Relaxed structures: MgTe/MgSe0.25Te0.75 on CdTe(001)

Each layer is strained to the substrate's lattice, and an alloy is one quasirandom cell.

A superlattice of the two layers (Mg48Se6Te42), relaxed in r2SCAN:
96
Lattice="9.232 0 0 0 9.232 0 0 0 37.0823" pbc="T T T"
Mg 0.005 0.104 0.749
Mg 0.032 4.511 0.694
Mg 4.591 4.626 0.795
Mg 4.613 9.222 0.852
Te 6.955 4.603 2.307
Te 2.279 0.011 2.384
Te 6.955 0.012 2.369
Te 2.281 4.604 2.363
Mg 6.928 2.325 3.942
Mg 2.284 6.919 3.94
Mg 6.951 6.907 3.916
Mg 2.306 2.313 3.966
Te 4.623 2.312 5.533
Te 9.227 2.312 5.543
Te 4.624 6.919 5.494
Te 9.227 6.919 5.544
Mg 9.231 0 7.122
Mg 0 4.615 7.129
Mg 4.617 4.625 7.109
Mg 4.619 9.221 7.102
Te 2.314 4.616 8.704
Te 6.92 4.616 8.702
Te 2.314 9.231 8.702
Te 6.92 9.231 8.701
Mg 2.309 2.309 10.293
Mg 6.924 2.308 10.286
Mg 2.308 6.922 10.292
Mg 6.925 6.923 10.285
Te 4.621 2.314 11.876
Te 9.228 2.314 11.881
Te 4.621 6.917 11.871
Te 9.228 6.917 11.875
Mg 4.621 9.23 13.446
Mg 4.632 4.618 13.47
Mg 9.216 4.619 13.478
Mg 9.227 9.228 13.455
Te 2.313 4.623 15.035
Te 2.313 9.225 15.022
Te 6.918 9.225 15.041
Te 6.918 4.623 15.095
Mg 2.313 2.305 16.597
Mg 2.326 6.928 16.62
Mg 6.917 2.281 16.65
Mg 6.905 6.952 16.673
Te 0.024 2.277 18.194
Te 4.59 2.277 18.217
Te 0.023 6.957 18.2
Te 4.59 6.957 18.267
Mg 0.012 4.619 19.72
Mg 4.601 4.597 19.779
Mg 0.126 9.23 19.83
Mg 4.486 0.026 19.888
Se 2.278 0.021 21.324
Te 6.948 0.019 21.284
Te 2.279 4.6 21.334
Te 6.949 4.596 21.305
Mg 2.288 7.044 22.74
Mg 2.184 2.194 22.807
Mg 6.937 6.935 22.829
Mg 7.051 2.294 22.895
Se 0.022 2.287 24.302
Te 4.596 2.29 24.265
Te 4.59 6.94 24.345
Te 0.022 6.94 24.378
Mg 9.229 0.144 25.8
Mg 0.012 4.468 25.771
Mg 4.618 0.037 25.89
Mg 4.609 4.578 25.862
Te 2.284 0.073 27.409
Te 6.947 0.07 27.418
Te 2.286 4.545 27.403
Te 6.948 4.541 27.414
Mg 2.298 6.923 28.857
Mg 6.932 6.931 28.89
Mg 2.31 2.311 29.08
Mg 6.921 2.29 29.115
Se 0.021 2.285 30.391
Se 4.593 2.286 30.402
Te 0.018 6.946 30.439
Te 4.597 6.947 30.446
Mg 0.013 4.48 31.78
Mg 4.602 4.47 31.815
Mg 0.114 0.137 31.869
Mg 4.497 0.152 31.906
Se 2.285 0.082 33.331
Te 6.941 0.077 33.319
Te 6.942 4.542 33.348
Te 2.289 4.549 33.371
Mg 2.293 7.058 34.682
Mg 6.934 6.939 34.79
Mg 2.189 2.188 34.89
Mg 7.05 2.293 34.999
Te 0.031 6.95 36.33
Te 4.584 6.95 36.307
Se 0.032 2.282 36.384
Te 4.59 2.283 36.364
